Relaxed surfaces of AuIn3As2Te2 (P-4m2)

Miller indices refer to the conventional cell with roughly a = 4.4 Å, c = 12.7 Å. A slab's termination, or an adsorbate's site, needn't be the most stable one. Unless it was free, the lattice is the bulk crystal's, which may come from another functional.

A (100) slab (6 As, 3 Au, 9 In and 6 Te atoms), relaxed in r2SCAN with the first 8 atoms held:
24
Lattice="4.4187 0 0 0 12.6611 0 0 0 25.3866" pbc="T T F"
Te 0 1.592 11.589
In 2.209 3.35 11.589
As 0 7.826 11.589
In 2.209 9.311 11.589
Au 0 0 13.798
As 2.209 4.835 13.798
In 0 6.331 13.798
Te 2.209 11.069 13.798
Te 0 1.479 6.477
As 0 7.708 7.1
In 2.209 8.955 7.835
In 2.209 2.418 8.013
Au 0 0.668 9.07
In 0 6.29 9.346
As 2.209 4.725 9.352
Te 2.209 11.257 9.425
As 0 7.898 15.935
Te 0 1.579 16.013
In 2.209 3.375 16.065
In 2.209 9.383 16.096
In 0 5.927 17.663
Au 0 12.095 17.658
As 2.209 4.679 18.377
Te 2.209 10.858 18.441

A (312) slab (16 As, 8 Au, 24 In and 16 Te atoms), relaxed in r2SCAN with the first 24 atoms held:
64
Lattice="13.973 0 0 5.5892 12.9659 0 0 0 24.9732" pbc="T T F"
Au 2.795 1.807 10.621
In 12.576 8.29 10.621
Te 14.672 3.512 10.96
As 10.48 9.901 10.981
In 5.589 5.38 11.263
In 15.37 11.501 11.343
Te 7.685 0.403 11.646
As 3.493 6.98 11.626
Au 12.576 2.108 11.985
In 8.384 8.591 11.985
Te 10.48 3.813 12.325
As 6.288 10.202 12.345
In 15.37 5.681 12.628
In 11.178 11.803 12.708
Te 3.493 0.705 13.011
As 13.274 7.282 12.99
Au 8.384 2.409 13.35
In 4.192 8.892 13.35
Te 6.288 4.114 13.689
As 16.069 10.503 13.71
In 11.178 5.982 13.992
In 6.987 12.104 14.072
Te 13.274 1.006 14.375
As 9.082 7.583 14.354
Te 11.77 12.526 7.205
As 15.894 6.327 7.41
In 14.777 11.879 7.487
Te 8.938 3.19 7.854
As 4.677 9.532 8.034
In 4.157 5.236 8.089
In 6.011 7.365 8.444
Au 10.432 1.237 8.644
As 11.748 6.594 8.755
Te 7.566 12.84 8.825
In 14.028 5.383 8.916
Au 7.297 1.28 8.998
In 10.013 11.576 9.012
In 16.63 8.212 9.25
As 14.529 9.786 9.547
Te 5.009 3.081 9.666
In 9.908 5.002 9.795
In 5.66 11.042 9.894
As 7.754 6.651 10.305
Te 11.961 0.035 10.369
In 14.088 9.153 14.806
Au 4.666 2.157 14.929
Te 2.104 4.397 15.109
As 11.85 10.866 15.139
In 7.156 6.064 15.434
Au 13.573 3.434 15.529
In 16.784 12.28 15.49
As 5.058 7.694 15.607
In 9.4 9.857 15.655
Te 9.333 1.461 15.841
In 6.78 0.416 15.871
In 16.601 6.923 16.204
Te 11.775 5.074 16.575
As 7.539 11.397 16.617
In 5.304 9.996 16.773
Au 9.335 4.152 16.882
As 15.249 8.865 17.279
Te 5.294 2.273 17.499
As 16.899 10.699 17.67
Te 6.979 4.528 17.915

A (201) slab (10 As, 5 Au, 15 In and 10 Te atoms), relaxed in r2SCAN with the first 16 atoms held:
40
Lattice="4.4187 0 0 0 25.7049 0 0 0 24.9486" pbc="T T F"
As 0 19.802 10.418
In 2.209 21.265 10.673
Te 2.209 10.145 10.976
Au 0 11.713 11.249
Te 0 0.429 11.523
In 2.209 2.161 11.825
As 2.209 16.476 12.08
In 0 17.949 12.337
As 0 6.57 12.595
In 2.209 8.033 12.85
Te 2.209 22.618 13.152
Au 0 24.186 13.426
Te 0 12.901 13.699
In 2.209 14.634 14.002
As 2.209 3.244 14.257
In 0 4.717 14.514
Te 0 1.417 6.677
As 2.209 16.966 7.574
In 2.209 2.487 7.868
As 0 7.139 8.01
In 0 18.077 8.432
Te 2.209 23.164 8.61
In 2.209 8.255 8.918
Te 0 13.567 9.231
Au 0 24.312 9.487
In 2.209 15.282 9.661
As 2.209 4.022 9.951
In 0 5.53 10.116
As 0 19.104 14.709
In 2.209 0.595 14.911
Au 0 10.678 15.053
In 2.209 20.524 15.115
Te 2.209 9.252 15.446
In 0 16.854 16.058
Te 0 25.199 16.271
As 2.209 15.493 16.527
In 2.209 6.721 16.682
As 0 5.395 17.096
Au 0 22.653 17.126
Te 2.209 21.361 17.762
